Computed properties of Ca2Ru2N3 (C2/m)

This crystal was derived from Ca2Fe2N3 (C2/m; itself a constructed crystal) by replacing Fe by Ru.

We optimised the atoms and lattice with plane-wave PBEsol in Quantum ESPRESSO, keeping the symmetry. We then ran the hybrid HSE06 (VASP) on the result.

Computing times, on virtual CPUs of a shared Intel Xeon server
Method | k-points | One run
PBEsol (Quantum ESPRESSO) | 12×12×7 | 3 min on 8 CPUs
r2SCAN (VASP) | 12×12×7 | not given
HSE06 (VASP) | 10×10×6 | not given
PBEsol+DMFT (w2dynamics) | 10×10×6 | not given
One run is the wall time to compute the 7-atom cell from scratch, at fixed geometry with those k-points, plus any analysis of its bands, orbitals and charges, which differs between methods. HSE06 (VASP) takes its exact exchange from every second k-point along each axis. DMFT's k-points and times are for primitive cells, which can have fewer atoms, and one run covers its bands and all the iterations of its loop.

A machine-learned potential finds that this structure, once disturbed, distorts and gains at least 148 meV per atom. HSE06 tends to make a metal's bands too wide and its moments too large, so a GGA is often nearer to measurement. The density of states is a broadened average over interpolated bands, and can be 20% or more from the value at the Fermi level itself.

The crystal is monoclinic (C2/m). Its primitive cell in extended XYZ format, in Å:
7
Lattice="-1.6814 5.1996 -0.0873 1.6814 5.1996 -0.0873 0 -1.5374 -5.6011" pbc="T T T"
N 0 0 0
N 0 3.154 -1.684
N 0 5.708 -4.092
Ca 0 3.152 -4.032
Ca 0 5.709 -1.744
Ru 0 0.285 -4.862
Ru 0 8.577 -0.914

Method | Formation energy (eV/atom) | Volume per atom (Å³) | Density of states at E_F (states/eV per atom)
PBEsol | −0.385 | 14.06 | 0.67
HSE06 | n/a | n/a | 0.37

It has no band gap in PBEsol, and the states at the Fermi level are mainly Ru d and N p. It has none in HSE06 either. The machine-learned potential SevenNet-0 has no result, as it relaxes the parent to another structure. Dynamical mean-field theory (PBEsol+DMFT in w2dynamics; U = 4.8 eV and J = 0.62 eV on Ru d; a static U of 6 eV on N p) describes the paramagnet at 600 K. Such results depend on U and J, and some true Mott insulators stay metals. The paramagnet is a Fermi liquid. It has a mass enhancement of 1.1 and no large unscreened d moment.